Relaxed structures from a DFT study of an N vacancy near the interface of Si3N4 on the polar faces of Al0.25Ga0.75N

They can include metastable forms and reference structures, such as a clean host or a free molecule. Learned potentials proposed many of the starting structures, and made any amorphous part.

A reaction's end (Al20Ga55H22N145Si50, charge +2), relaxed in HSE06:
292
Lattice="11.4786 0 0 -0.4415 11.4701 0 -0.3003 -0.2072 23.7841" pbc="T T T"
H 7.341 10.301 0.018
N 10.188 1.201 0.476
N 0.026 6.636 0.547
N 9.161 4.411 0.678
N 4.296 11.088 0.75
N 6.985 1.986 0.796
N 3.826 2.72 0.826
N 0.737 3.524 0.846
N 6.08 5.033 0.761
N 10.558 9.685 0.838
N 8.301 7.378 0.929
N 5.24 8.049 0.919
N 2.117 8.904 0.851
N 1.63 0.42 0.962
N 3.091 5.811 0.969
N 7.471 10.422 1.01
Ga 8.735 2.501 1.248
Ga 10.133 7.865 1.349
Al 9.249 10.973 1.333
Ga 6.535 0.276 1.41
Ga 3.357 0.899 1.435
Al 0.398 1.68 1.364
Ga 5.682 3.195 1.398
Ga 10.939 4.875 1.403
Ga 7.825 5.579 1.446
Ga 1.782 7.057 1.382
Al 0.835 10.194 1.431
Ga 2.572 4.099 1.461
Al 4.756 6.276 1.458
Ga 3.897 9.34 1.49
Ga 6.982 8.635 1.553
N 9.23 10.942 3.249
N 0.357 1.761 3.281
N 8.793 2.521 3.257
N 10.963 4.853 3.317
N 10.102 7.847 3.309
N 0.861 10.081 3.34
N 6.529 0.209 3.365
N 3.496 0.961 3.383
N 5.664 3.327 3.357
N 2.575 4.058 3.41
N 7.827 5.553 3.373
N 4.827 6.334 3.38
N 1.732 7.118 3.381
N 3.899 9.329 3.42
N 6.951 8.618 3.463
Ga 1.689 0.452 3.913
Ga 10.098 1.249 3.945
Ga 6.999 2.017 3.922
Al 3.042 5.834 3.918
Ga 10.549 9.652 3.939
Ga 3.907 2.76 3.985
Ga 0.803 3.526 3.965
Ga 9.203 4.291 3.954
Al 6.09 5.061 3.975
Ga -0.032 6.613 3.998
Ga 8.332 7.346 3.985
Al 5.216 8.085 4.013
Al 2.142 8.86 3.998
Ga 7.454 10.442 3.969
Ga 4.349 11.149 4.03
N 1.702 0.466 5.895
N 10.103 1.234 5.904
N 6.999 1.965 5.903
N 3.906 2.756 5.933
N 0.781 3.55 5.927
N 9.262 4.306 5.911
N 6.118 5.048 5.866
N 3.006 5.849 5.855
N 8.344 7.365 5.931
N 5.199 8.134 5.899
N 2.172 8.858 5.907
N 10.543 9.655 5.9
N 7.43 10.462 5.928
N -0.025 6.566 5.958
N 4.379 11.136 5.987
Al 6.557 0.223 6.527
Ga 0.394 1.741 6.549
Ga 8.77 2.506 6.512
Ga 5.68 3.263 6.527
Ga 2.579 4.055 6.51
Al 10.993 4.808 6.523
Ga 7.883 5.559 6.497
Ga 4.784 6.323 6.506
Al 1.731 7.1 6.49
Ga 10.123 7.878 6.538
Ga 6.981 8.653 6.495
Al 3.903 9.373 6.517
Ga 0.843 10.153 6.541
Ga 9.217 10.925 6.539
Ga 3.463 0.97 6.551
N 6.554 0.229 8.441
N 11.012 4.803 8.434
N 7.849 5.554 8.447
N 1.737 7.101 8.396
N 3.933 9.338 8.416
N 3.438 1.005 8.522
N 0.43 1.701 8.53
N 8.776 2.515 8.466
N 5.653 3.29 8.497
N 2.627 4.009 8.48
N 4.844 6.317 8.477
N 10.12 7.915 8.51
N 6.957 8.635 8.453
N 0.86 10.196 8.533
N 9.223 10.923 8.506
Ga 9.226 4.316 9.033
Al 6.125 5.036 9.046
Ga -0.017 6.604 9.026
Ga 8.311 7.363 8.99
Al 5.231 8.095 9.01
Ga 4.327 11.145 9.047
Ga 10.102 1.246 9.104
Ga 7.003 2.009 9.093
Al 3.919 2.759 9.081
Ga 0.86 3.513 9.108
Ga 3.041 5.814 9.069
Ga 2.171 8.865 9.104
Ga 7.436 10.419 9.077
Al 1.737 0.462 9.156
Ga 10.575 9.714 9.165
N 8.346 7.387 10.926
N 5.221 8.089 10.904
N 3.931 2.765 10.989
N 9.255 4.331 10.978
N 6.165 5.012 10.957
N 2.98 5.839 11.024
N -0.004 6.666 11.01
N 4.287 11.061 10.996
N 1.711 0.453 11.092
N 10.087 1.3 11.055
N 7.074 1.997 11.082
N 0.838 3.491 11.114
N 2.199 8.812 11.09
N 7.442 10.418 11.052
N 10.566 9.753 11.271
Ga 10.091 7.916 11.449
Ga 11.03 4.87 11.546
Ga 4.8 6.279 11.532
Ga 6.975 8.611 11.538
Ga 6.481 0.184 11.59
Al 0.373 1.703 11.634
Al 8.826 2.596 11.594
Ga 5.693 3.237 11.618
Ga 7.906 5.609 11.565
Al 3.953 9.285 11.577
Ga 3.504 0.973 11.688
Ga 2.621 4.042 11.717
Al 1.718 7.081 11.679
Ga 9.127 11.052 11.758
Ga 0.976 10.13 11.863
H 0.252 1.473 13.212
H 3.774 1.148 13.287
H 9.606 8.066 13.329
N 6.081 0.019 13.421
N 9.033 2.987 13.405
N 4.992 6.107 13.443
N 6.943 8.26 13.427
N 8.297 5.83 13.464
N 2.893 4.249 13.616
N 11.043 5.143 13.55
N 1.614 7.13 13.58
N 4.12 8.75 13.553
N 5.541 3.164 13.726
N 9.013 0.029 13.806
H 0.042 4.261 13.799
N 1.578 9.813 13.809
H 4.394 9.687 13.898
H 6.502 3.42 13.974
Si 9.301 4.594 13.971
Si 8.332 7.446 13.985
Si 5.472 7.612 14.043
Si 4.497 4.654 14.17
Si 2.497 8.421 14.31
Si 5.562 1.357 14.431
H 0.414 2.457 14.368
H 9.304 11.011 14.365
Si 6.945 11.236 14.485
Si 8.835 1.75 14.57
Si 0.621 6.252 14.593
N 0.545 3.217 15.05
Si 2.157 3.742 15.049
N 7.238 1.435 15.112
Si 0.899 10.56 15.12
N 1.522 0.754 15.385
N 10.678 10.595 15.544
N 9.264 4.322 15.627
N 3.366 2.692 15.666
N 8.532 7.916 15.653
N 4.651 0.458 15.771
N 10.06 1.779 15.811
N 5.728 7.651 15.752
N 6.593 10.202 15.772
N 4.568 4.872 15.894
N -0.344 6.75 15.927
N 1.735 5.309 15.985
N 2.842 8.008 15.992
Si -0.111 0.759 16.149
Si 10.614 3.376 16.076
Si 3.016 1.137 16.157
H 9.112 5.092 16.264
Si 7.062 8.624 16.271
Si 9.829 7.586 16.747
Si 4.407 7.932 16.75
N 1.304 9.975 16.75
Si 4.426 3.397 16.834
Si 5.27 10.877 16.776
H 6.329 2.17 16.92
Si 3.301 5.486 16.926
Si 0.382 5.667 17.135
Si -0.34 10.172 17.175
N 4.253 9.569 17.369
N 11.068 4.133 17.523
Si 2.527 9.131 17.477
N 5.587 2.423 17.578
H 6.826 6.047 17.657
N 2.539 1.379 17.776
N 10.321 8.886 17.802
N -0.142 0.285 17.871
N 3.245 4.076 17.926
N 9.415 6.415 17.923
N 3.97 6.705 17.918
N 6.824 0.156 18.016
N 7.099 8.785 17.981
H 2.014 0.633 18.208
N 0.604 6.698 18.49
H 8.713 2.106 18.565
Si 7.927 5.985 18.635
Si 7.35 10.385 18.72
Si 2.583 2.761 18.777
Si 5.856 1.309 18.991
N 9.626 2.176 19.001
Si 10.031 3.851 18.972
N 8.338 4.42 19.19
N 2.09 8.831 19.193
Si 10.359 0.661 19.298
Si 10.543 6.507 19.268
N 8.963 10.66 19.345
Si 6.49 8.132 19.548
Si 10.091 9.291 19.498
Si 4.243 6.274 19.649
N 4.938 -0.043 19.771
N 1.246 3.03 19.843
Si 1.597 7.26 19.841
N 3.785 2.341 19.911
N 5.388 4.904 19.967
N 10.897 4.969 19.957
N 7.484 6.86 20.071
N 4.876 7.926 20.068
N 6.609 9.765 20.143
N 6.365 2.492 20.21
N 2.555 5.858 20.158
N 9.868 7.772 20.177
N 2.114 0.333 20.341
Si 7.077 4.057 20.287
N -0.04 9.886 20.437
Si 1.704 10.074 20.424
Si 1.1 4.657 20.502
Si 3.743 0.774 20.616
Si 4.863 3.385 20.599
Si 4.756 9.757 20.629
Si 1.1 1.595 20.925
N 10.971 0.916 21.014
H -0.402 10.687 20.969
Si 8.658 7.369 21.326
N 0.67 7.361 21.416
H 0.133 8.226 21.363
N 3.12 9.893 21.502
Si 7.228 10.1 21.753
N 8.351 0.276 22.015
N 7.323 4.33 22.019
N 0.746 4.832 22.203
N 9.519 6.032 22.218
N 8.153 8.741 22.157
N 5.503 10.165 22.223
H 7.546 0.826 22.331
N 4.05 0.962 22.293
N 4.483 3.657 22.251
Si 9.788 1.248 22.392
N 1.648 2.302 22.399
N 10.088 3.03 22.38
H 5.442 6.137 22.372
Si -0.195 6.241 22.521
Si 8.934 4.402 22.691
Si 5.742 4.754 22.795
Si 4.031 10.847 22.784
Si 3.405 2.422 22.893
Si 0.344 3.346 22.911
H 1.882 8.685 23.616
H 10.218 9.464 23.6
H 7.946 7.33 23.704
H 4.974 7.89 23.684

A reaction's end (Al20Ga55H22N145Si50, charge +2), relaxed in HSE06:
292
Lattice="11.4786 0 0 -0.4415 11.4701 0 -0.3003 -0.2072 23.7841" pbc="T T T"
H 7.303 10.308 0.022
N 10.195 1.202 0.475
N 0.036 6.633 0.534
N 9.171 4.41 0.679
N 6.99 1.98 0.808
N 3.831 2.715 0.834
N 0.748 3.524 0.838
N 6.087 5.027 0.768
N 10.561 9.682 0.836
N 4.305 11.075 0.769
N 8.304 7.372 0.926
N 5.243 8.042 0.925
N 2.121 8.901 0.854
N 1.634 0.417 0.965
N 3.097 5.806 0.975
N 7.471 10.418 1.01
Ga 8.741 2.499 1.246
Ga 10.138 7.859 1.339
Al 9.25 10.97 1.324
Ga 6.538 0.272 1.423
Ga 3.362 0.893 1.437
Al 0.403 1.68 1.359
Ga 5.685 3.191 1.401
Ga 10.949 4.873 1.397
Ga 7.831 5.573 1.447
Ga 1.785 7.052 1.378
Al 0.837 10.19 1.43
Ga 2.576 4.093 1.461
Al 4.761 6.269 1.462
Ga 3.899 9.329 1.5
Ga 6.987 8.63 1.552
N 9.226 10.936 3.244
N 0.355 1.756 3.28
N 8.791 2.515 3.261
N 10.961 4.846 3.315
N 10.099 7.84 3.304
N 0.858 10.075 3.341
N 6.526 0.202 3.376
N 3.492 0.953 3.388
N 5.659 3.321 3.364
N 2.571 4.052 3.412
N 7.825 5.546 3.376
N 4.825 6.327 3.386
N 1.728 7.113 3.381
N 3.894 9.32 3.43
N 6.948 8.612 3.464
Ga 1.684 0.446 3.913
Ga 10.096 1.24 3.942
Ga 6.996 2.011 3.921
Al 3.037 5.829 3.917
Ga 10.544 9.646 3.933
Ga 3.9 2.753 3.986
Ga 0.8 3.52 3.965
Ga 9.201 4.286 3.953
Al 6.087 5.054 3.977
Ga -0.035 6.607 3.995
Ga 8.329 7.34 3.981
Al 5.213 8.078 4.017
Al 2.135 8.853 4.002
Ga 7.453 10.434 3.971
Ga 4.343 11.142 4.033
N 1.69 0.456 5.899
N 10.096 1.221 5.904
N 6.986 1.954 5.904
N 3.891 2.747 5.935
N 0.771 3.542 5.93
N 9.251 4.298 5.917
N 6.107 5.04 5.872
N 2.993 5.842 5.857
N 8.334 7.357 5.929
N 5.19 8.127 5.904
N 2.158 8.849 5.914
N 10.533 9.647 5.894
N 7.423 10.452 5.933
N -0.035 6.557 5.956
N 4.365 11.127 5.992
Al 6.544 0.21 6.523
Ga 8.759 2.491 6.502
Ga 5.665 3.25 6.521
Ga 2.568 4.049 6.513
Al 10.984 4.801 6.523
Ga 7.872 5.555 6.494
Ga 4.769 6.317 6.504
Al 1.717 7.091 6.495
Ga 10.113 7.872 6.529
Ga 6.972 8.643 6.498
Al 3.89 9.363 6.519
Ga 0.826 10.145 6.547
Ga 9.211 10.912 6.543
Ga 3.449 0.961 6.555
Ga 0.384 1.734 6.551
N 6.533 0.211 8.437
N 10.995 4.794 8.439
N 1.715 7.09 8.404
N 3.916 9.324 8.419
N 3.416 0.995 8.529
N 0.415 1.697 8.536
N 8.756 2.49 8.458
N 5.627 3.274 8.491
N 2.611 4.007 8.487
N 7.828 5.551 8.454
N 4.822 6.31 8.477
N 10.104 7.909 8.491
N 6.944 8.623 8.461
N 0.832 10.185 8.544
N 9.215 10.904 8.514
Ga 9.204 4.291 8.995
Al 6.093 5.021 9.023
Ga -0.049 6.608 9.03
Ga 8.316 7.367 8.991
Al 5.216 8.083 9.013
Ga 4.305 11.132 9.049
Ga 10.089 1.228 9.102
Ga 6.975 1.991 9.076
Al 3.893 2.75 9.089
Ga 0.85 3.506 9.114
Ga 3.022 5.81 9.082
Ga 2.149 8.859 9.101
Ga 7.423 10.411 9.073
Al 1.714 0.45 9.165
Ga 10.552 9.681 9.2
N 9.205 4.298 10.947
N 6.127 4.986 10.936
N 8.343 7.379 10.939
N 5.205 8.074 10.913
N 3.894 2.76 11.001
N 2.969 5.845 11.049
N -0.048 6.653 10.999
N 7.427 10.409 11.046
N 4.257 11.042 10.998
N 1.681 0.446 11.104
N 10.067 1.288 11.057
N 7.034 1.972 11.06
N 0.823 3.495 11.133
N 2.168 8.806 11.085
N 10.537 9.721 11.309
Ga 7.873 5.595 11.425
Ga 10.978 4.845 11.482
Ga 6.96 8.607 11.53
Ga 6.455 0.16 11.582
Al 0.35 1.705 11.648
Al 8.776 2.56 11.559
Ga 5.659 3.207 11.613
Ga 4.793 6.265 11.55
Al 1.673 7.078 11.649
Al 3.92 9.263 11.579
Ga 3.477 0.96 11.694
Ga 10.064 7.886 11.662
Ga 2.608 4.054 11.773
Ga 9.113 11.036 11.764
Ga 0.948 10.122 11.875
H 0.217 1.526 13.228
H 3.755 1.133 13.29
N 6.073 -0.002 13.414
N 8.916 2.951 13.377
N 10.74 5.229 13.433
N 6.974 8.281 13.426
N 8.076 5.795 13.483
N 5.136 6.065 13.463
N 1.385 7.165 13.548
N 4.056 8.669 13.548
N 5.546 3.126 13.719
N 2.942 4.33 13.652
H 7.088 5.646 13.746
N 9.007 0.01 13.811
N 1.564 9.825 13.822
H -0.085 4.524 13.894
Si 9.161 4.528 13.938
Si 8.447 7.54 13.944
H 4.279 9.608 13.922
H 6.523 3.323 13.952
Si 5.484 7.625 14.05
Si 4.543 4.636 14.221
Si -0.117 6.732 14.164
H 0.43 2.671 14.273
Si 2.397 8.376 14.336
Si 5.55 1.328 14.429
H 9.305 10.999 14.37
Si 6.933 11.21 14.48
Si 8.818 1.72 14.569
N 0.518 3.45 14.941
N 7.231 1.402 15.118
Si 2.161 3.92 15.112
Si 0.901 10.618 15.116
N 1.504 0.824 15.368
N 10.675 10.64 15.529
N 9.192 4.335 15.597
N 8.528 7.956 15.637
N 10.095 1.846 15.747
N 3.345 2.753 15.688
N 4.632 0.471 15.761
N -0.401 6.807 15.847
N 5.714 7.66 15.751
N 6.574 10.196 15.773
N 4.693 4.838 15.941
Si 10.609 3.458 16.023
N 2.82 8.049 15.999
Si -0.115 0.803 16.135
Si 3.003 1.193 16.142
H 9.056 5.125 16.216
N 1.931 5.271 16.235
Si 7.046 8.627 16.276
N 1.299 10.035 16.744
Si 4.511 3.346 16.839
Si 9.808 7.621 16.758
Si 4.388 7.934 16.753
Si 5.259 10.883 16.781
H 6.397 2.066 16.918
Si 0.49 5.739 17.028
Si 3.429 5.404 17.053
Si -0.35 10.211 17.162
N 4.248 9.577 17.371
N 11.061 4.22 17.453
Si 2.516 9.169 17.459
N 5.664 2.36 17.566
H 6.808 6.052 17.676
N 2.573 1.376 17.78
N 10.312 8.926 17.79
N -0.151 0.326 17.851
N 9.39 6.443 17.907
N 4.052 6.709 17.942
N 6.833 0.133 18.021
N 3.47 4.015 18.044
N 7.106 8.777 17.985
H 2.053 0.626 18.208
N 0.593 6.76 18.421
H 8.695 2.159 18.637
Si 7.922 5.999 18.639
Si 7.366 10.378 18.724
Si 2.666 2.74 18.802
Si 10.054 3.893 18.913
Si 5.884 1.293 19.009
N 9.653 2.217 18.963
N 8.355 4.441 19.19
Si 10.557 6.523 19.218
N 2.1 8.851 19.178
Si 10.363 0.694 19.283
N 8.975 10.684 19.341
Si 10.101 9.309 19.497
Si 6.502 8.134 19.561
Si 4.272 6.285 19.673
N 4.972 -0.061 19.799
N 1.298 3.039 19.827
Si 1.595 7.273 19.79
N 10.933 4.99 19.914
N 3.829 2.294 19.958
N 5.416 4.912 20.016
N 2.555 5.87 20.111
N 7.494 6.865 20.084
N 4.892 7.935 20.101
N 6.402 2.496 20.211
N 9.882 7.778 20.152
N 6.637 9.761 20.155
N 2.134 0.329 20.348
Si 7.102 4.07 20.295
N -0.031 9.898 20.435
Si 1.716 10.073 20.425
Si 1.124 4.665 20.474
Si 4.895 3.373 20.612
Si 4.779 9.749 20.646
Si 3.768 0.735 20.652
Si 1.124 1.605 20.911
N 10.986 0.938 20.996
H -0.387 10.71 20.954
Si 8.685 7.373 21.318
H 0.141 8.226 21.342
N 0.684 7.365 21.386
N 3.137 9.896 21.509
Si 7.257 10.097 21.762
N 8.371 0.279 22.013
N 7.342 4.333 22.03
N 0.765 4.832 22.179
N 9.54 6.031 22.204
N 8.193 8.745 22.161
N 5.527 10.154 22.242
H 7.565 0.827 22.33
N 4.064 0.944 22.327
N 4.505 3.644 22.264
Si 9.806 1.256 22.385
N 1.665 2.301 22.395
N 10.104 3.036 22.38
H 5.449 6.138 22.394
Si -0.175 6.242 22.497
Si 8.952 4.406 22.69
Si 5.756 4.752 22.799
Si 4.05 10.831 22.805
Si 3.419 2.414 22.899
Si 0.363 3.351 22.899
H 1.889 8.684 23.618
H 10.218 9.459 23.598
H 7.947 7.322 23.701
H 4.974 7.883 23.69
